Relaxed structures: Ti6N

In Ti6N, one Ti atom in 24 was replaced by Hf or W. All runs used one cell of 28 atoms, in which the atoms and the lattice relaxed.

Ti6N (C2/m), relaxed in r2SCAN:
{"group": "C2/m", "cell": {"a": 5.114, "b": 8.861, "c": 4.752, "beta": 90.01}, "sites": [["N", "2a", 0, 0, 0], ["Ti", "4i", 0.1731, 0.5, 0.2584], ["Ti", "8j", 0.1635, 0.1635, 0.2584]]}

Ti6N (C2/m), relaxed in PBEsol:
{"group": "C2/m", "cell": {"a": 5.065, "b": 8.776, "c": 4.709, "beta": 90.01}, "sites": [["N", "2a", 0, 0, 0], ["Ti", "4i", 0.1723, 0.5, 0.2578], ["Ti", "8j", 0.1639, 0.1639, 0.2577]]}

Hf substituting for Ti in Ti6N (C2/m), 1 in 24, relaxed in r2SCAN:
28
Lattice="5.148 0.0001 -4.76 -2.5859 -4.433 -4.7728 -7.7411 4.432 -4.7809" pbc="T T T"
Ti -4.328 -1.444 -10.775
Ti -1.701 -0.005 -10.763
Ti -4.331 1.461 -10.764
Ti -6.828 -0.002 -10.741
N -10.31 -0.003 -9.551
N -5.154 0 -9.536
Ti 1.768 -2.98 -8.298
Ti -6.003 -1.456 -8.315
Ti -0.871 -1.426 -8.308
Ti -8.626 0.001 -8.316
Ti -3.488 -0.004 -8.308
Ti -6.015 1.428 -8.306
Ti -0.849 1.454 -8.309
Ti -3.385 2.974 -8.304
Ti -1.777 -2.957 -5.985
Ti -4.338 -1.458 -6.005
Ti 0.796 -1.469 -6.021
Ti -1.717 0.009 -6.015
Ti 3.485 -0.004 -6.013
Ti -4.334 1.456 -6.011
Ti 0.806 1.454 -6.019
Ti -6.922 2.956 -5.987
N -5.162 0.002 -4.781
N -0.052 -0.001 -4.801
Ti -3.486 0 -3.551
Ti -0.855 -1.461 -3.546
Hf 1.722 0.001 -3.528
Ti -0.861 1.463 -3.549

Hf substituting for Ti in Ti6N (C2/m), 1 in 24, relaxed in PBEsol:
28
Lattice="5.0967 0.0001 -4.7145 -2.5629 -4.3915 -4.7303 -7.6686 4.3901 -4.7401" pbc="T T T"
Ti -4.286 -1.433 -10.676
Ti -1.693 -0.007 -10.66
Ti -4.289 1.449 -10.666
Ti -6.768 -0.001 -10.637
N -10.216 -0.003 -9.467
N -5.106 0 -9.45
Ti 1.746 -2.948 -8.223
Ti -5.952 -1.445 -8.244
Ti -0.87 -1.414 -8.235
Ti -8.543 0 -8.248
Ti -3.453 -0.004 -8.238
Ti -5.964 1.416 -8.234
Ti -0.847 1.442 -8.237
Ti -3.356 2.942 -8.23
Ti 0.787 -1.456 -5.963
Ti -4.294 -1.448 -5.951
Ti -1.711 0.011 -5.96
Ti 3.445 -0.004 -5.954
Ti -4.291 1.444 -5.954
Ti 0.798 1.442 -5.962
Ti -1.763 -2.925 -5.927
Ti -6.857 2.923 -5.93
N -0.057 -0.001 -4.758
N -5.114 0.001 -4.741
Ti -0.851 -1.45 -3.519
Ti -3.451 -0.001 -3.525
Hf 1.709 0.001 -3.497
Ti -0.857 1.452 -3.521

W substituting for Ti in Ti6N (C2/m), 1 in 24, relaxed in r2SCAN:
28
Lattice="5.0956 0.0003 -4.7388 -2.5532 -4.4256 -4.7444 -7.6522 4.4259 -4.7488" pbc="T T T"
Ti -4.277 -1.451 -10.715
Ti -6.777 0 -10.71
Ti -1.67 0.01 -10.717
Ti -4.273 1.441 -10.727
N -5.102 0.005 -9.492
Ti 1.691 -2.987 -8.271
Ti -0.838 -1.466 -8.281
Ti -5.938 -1.44 -8.264
Ti -8.537 0.007 -8.261
Ti -3.433 0.001 -8.261
Ti -0.841 1.443 -8.263
Ti -5.936 1.469 -8.278
Ti -3.411 2.988 -8.274
Ti -1.712 -2.994 -5.982
Ti -4.257 -1.44 -5.979
Ti 0.839 -1.445 -5.969
Ti -1.66 -0.013 -5.962
Ti -4.258 1.445 -5.972
Ti 0.835 1.454 -5.969
Ti -6.813 2.991 -5.986
Ti 3.385 0.003 -5.925
N -7.642 4.423 -4.755
N -5.098 0 -4.747
N 0.002 0 -4.732
Ti -0.85 -1.451 -3.509
Ti -3.433 -0.004 -3.51
W 1.67 -0.002 -3.49
Ti -0.849 1.447 -3.511

W substituting for Ti in Ti6N (C2/m), 1 in 24, relaxed in PBEsol:
28
Lattice="5.0449 0.0006 -4.6989 -2.5302 -4.3835 -4.7068 -7.5796 4.3833 -4.7127" pbc="T T T"
Ti -4.238 -1.441 -10.626
Ti -6.718 0.001 -10.623
Ti -1.661 0.008 -10.628
Ti -4.236 1.433 -10.638
N -5.054 0.004 -9.415
Ti 1.667 -2.956 -8.207
Ti -0.834 -1.457 -8.218
Ti -5.885 -1.43 -8.203
Ti -8.454 0.005 -8.199
Ti -3.399 0.001 -8.198
Ti -0.836 1.434 -8.198
Ti -5.883 1.459 -8.216
Ti -3.385 2.957 -8.21
Ti -1.693 -2.962 -5.929
Ti -4.218 -1.431 -5.927
Ti 0.832 -1.438 -5.917
Ti -1.65 -0.011 -5.911
Ti 3.354 0.003 -5.879
Ti -4.217 1.436 -5.92
Ti 0.826 1.446 -5.917
Ti -6.746 2.957 -5.936
N -5.051 0 -4.71
N -0.002 0 -4.696
N -7.57 4.38 -4.718
Ti -0.843 -1.442 -3.486
Ti -3.399 -0.004 -3.484
W 1.657 -0.003 -3.466
Ti -0.842 1.439 -3.486
